Relaxed structures from a DFT study of the aqueous equilibrium [Co(H2O)6]²⁺ + C2H3O3⁻ ⇌ [Co(C2H3O3)(H2O)4]⁺ + 2 H2O; ligand, in any protonation state: glycolate

They can include metastable forms and fragments. Learned potentials proposed many of the starting structures.

A dissolved species (2 C, 1 Co, 13 H and 8 O atoms, charge +1, quartet), relaxed in B3LYP-D4 in a continuum of water:
24
pbc="F F F"
Co 0.994 -0.047 0.367
O -4.215 0.028 -1.322
C -2.882 0.329 -1.694
C -1.892 0.019 -0.578
O -0.672 0.264 -0.822
O -2.348 -0.449 0.495
H -2.587 -0.255 -2.583
H -2.784 1.398 -1.951
O 2.822 -0.314 1.443
O 1.284 -2.055 -0.304
O 2.198 0.723 -1.215
O -0.192 -0.797 1.95
O 0.791 1.918 1.194
H -0.025 -1.729 2.16
H 2.82 -1.035 2.094
H 0.484 -2.479 -0.656
H 1.392 2.585 0.825
H 1.95 1.601 -1.546
H -4.17 -0.316 -0.409
H 3.128 0.469 1.928
H 1.959 -2.169 -0.993
H -1.107 -0.757 1.546
H -0.099 2.294 1.1
H 3.15 0.775 -1.028

A dissolved species (2 C, 1 Co, 11 H and 7 O atoms, charge +1, quartet), relaxed in B3LYP-D4 in a continuum of water:
21
pbc="F F F"
Co 0.39 -0.307 0.263
O -1.35 -0.025 -0.952
C -1.349 1.218 -1.662
C 0.063 1.804 -1.69
O 0.937 1.266 -0.927
O 0.272 2.778 -2.433
H -2.009 1.946 -1.165
H -1.701 1.068 -2.694
O -0.347 -1.891 1.484
O 1.003 -1.785 -1.135
O -0.368 1.062 1.721
O 2.254 -0.481 1.253
H -2.222 -0.194 -0.563
H -0.567 -1.651 2.399
H -1.128 -2.354 1.142
H 1.092 -2.69 -0.795
H 0.436 -1.855 -1.92
H 0.035 1.024 2.603
H -0.322 1.994 1.452
H 2.544 0.301 1.752
H 2.338 -1.227 1.869

A dissolved species (2 C, 1 Co, 9 H and 6 O atoms, charge +1, quartet), relaxed in B3LYP-D4 in a continuum of water:
18
pbc="F F F"
Co -0.429 0.07 -0.544
O 0.957 -0.764 0.906
C 0.863 -0.121 2.179
C -0.405 0.725 2.242
O -1.063 0.875 1.145
O -0.731 1.231 3.323
H 0.837 -0.87 2.986
H 1.725 0.545 2.343
O -1.912 0.827 -1.781
O 1.202 0.898 -1.462
O -0.849 -1.88 -1.012
H 1.135 1.143 -2.4
H -1.22 -2.093 -1.884
H -1.89 0.55 -2.713
H 1.886 -0.858 0.641
H -0.172 -2.551 -0.825
H -2.005 1.794 -1.799
H 2.071 0.479 -1.346

A dissolved species (2 C, 1 Co, 13 H and 8 O atoms, charge +1, quartet), relaxed in B3LYP-D4 in a continuum of water:
24
pbc="F F F"
Co 0.909 -0.002 0.414
O -4.026 -0.446 -1.847
C -3.084 0.485 -1.348
C -1.807 -0.194 -0.87
O -0.9 0.569 -0.412
O -1.74 -1.444 -0.963
H -2.811 1.216 -2.129
H -3.508 1.05 -0.5
O 2.813 -0.51 1.242
O 0.675 -2.042 -0.096
O 1.933 0.446 -1.4
O -0.116 -0.479 2.235
O 1.146 2.018 1.073
H -0.453 0.286 2.73
H 3.334 0.235 1.582
H -0.245 -2.016 -0.488
H 1.907 2.492 0.699
H 1.882 1.37 -1.692
H -3.615 -1.326 -1.747
H 2.793 -1.159 1.965
H 1.264 -2.353 -0.802
H 0.394 -0.997 2.878
H 0.377 2.581 0.888
H 2.878 0.221 -1.411

A dissolved species with 12 outer waters (2 C, 1 Co, 37 H and 20 O atoms, charge +1, quartet), relaxed in B3LYP-D4 in a continuum of water:
60
pbc="F F F"
Co 0.605 -0.434 0.598
O -4.49 -0.702 -1.38
C -3.631 0.118 -0.603
C -2.311 -0.576 -0.3
O -1.421 0.123 0.269
O -2.197 -1.786 -0.625
H -3.424 1.056 -1.143
H -4.104 0.381 0.359
O 2.686 -0.946 0.944
O 0.271 -2.526 0.234
O 0.981 -0.056 -1.412
O 0.107 -0.831 2.616
O 1.007 1.567 1.132
H 0.042 -0.03 3.196
H 3.147 -0.183 1.375
H -0.679 -2.487 -0.036
H 1.951 1.817 1.191
H 0.715 0.801 -1.825
H -4.088 -1.592 -1.384
H 2.694 -1.701 1.574
H 0.746 -2.854 -0.577
H 0.717 -1.46 3.04
H 0.493 2.258 0.669
H 1.861 -0.324 -1.751
O 3.613 1.384 1.954
H 3.35 1.513 2.904
H 4.503 1.753 1.859
O -0.092 1.451 4.083
H -0.61 1.402 4.9
H -0.48 2.204 3.565
O 2.639 1.712 4.457
H 1.66 1.626 4.359
H 2.893 1.007 5.072
O -1.184 3.54 2.677
H -1.135 3.423 1.704
H -0.707 4.366 2.853
O -4.345 0.436 -3.885
H -4.485 -0.045 -3.035
H -4.736 -0.133 -4.564
O 3.379 -1.348 -1.69
H 3.358 -1.257 -0.709
H 4.271 -1.103 -1.975
O 1.87 -3.086 2.471
H 1.234 -3.22 1.737
H 2.235 -3.96 2.676
O -1.167 2.826 -0.062
H -0.826 2.816 -0.983
H -1.429 1.886 0.082
O -1.577 0.475 -4.05
H -1.328 -0.431 -3.76
H -2.563 0.488 -4.009
O -0.113 2.157 -2.556
H 0.406 2.714 -3.156
H -0.707 1.608 -3.139
O 1.405 -3.299 -2.1
H 2.15 -2.663 -2.135
H 0.672 -2.881 -2.604
O -0.952 -2.135 -3.142
H -1.428 -2.089 -2.284
H -1.456 -2.769 -3.675

A dissolved species with 12 outer waters (2 C, 1 Co, 35 H and 19 O atoms, charge +1, quartet), relaxed in B3LYP-D4 in a continuum of water:
57
pbc="F F F"
Co 0.115 -0.196 -0.33
O -1.766 0.041 -1.319
C -1.864 1.188 -2.15
C -0.493 1.815 -2.37
O 0.479 1.361 -1.677
O -0.402 2.745 -3.196
H -2.507 1.954 -1.687
H -2.293 0.926 -3.131
O -0.57 -1.75 0.961
O 0.579 -1.662 -1.811
O -0.293 1.274 1.172
O 2.087 -0.433 0.472
H -2.588 -0.059 -0.768
H -0.729 -1.52 1.912
H -1.405 -2.18 0.647
H 1.309 -2.245 -1.51
H -0.184 -2.258 -2.034
H 0.292 1.112 1.947
H -0.163 2.23 0.922
H 2.779 0.253 0.261
H 2.463 -1.3 0.187
O 0.085 3.861 0.532
H 0.932 3.818 0.024
H 0.278 4.399 1.314
O 1.436 0.235 3.059
H 2.139 0.675 3.56
H 1.855 -0.129 2.243
O -2.7 0.715 2.436
H -1.91 1.045 1.948
H -2.31 0.016 2.998
O 0.992 -4.032 1.306
H 0.428 -3.227 1.229
H 1.304 -4.033 2.224
O 1.807 4.333 -3.526
H 2.349 3.975 -4.245
H 1.028 3.723 -3.462
O -3.872 -0.336 0.275
H -3.547 0.055 1.135
H -4.74 0.054 0.094
O 2.669 -2.917 -0.487
H 3.503 -3.36 -0.702
H 2.201 -3.477 0.183
O 2.273 3.245 -1.01
H 2.353 3.771 -1.838
H 1.672 2.505 -1.288
O -2.876 -2.835 0.028
H -3.432 -2.024 0.127
H -3.318 -3.538 0.527
O -1.522 -3.291 -2.322
H -2.104 -3.155 -1.537
H -2.048 -3.001 -3.082
O 3.995 1.391 -0.043
H 3.495 2.171 -0.394
H 4.411 1.7 0.776
O -0.87 -1.114 3.592
H -0.804 -1.859 4.208
H 0.002 -0.654 3.621
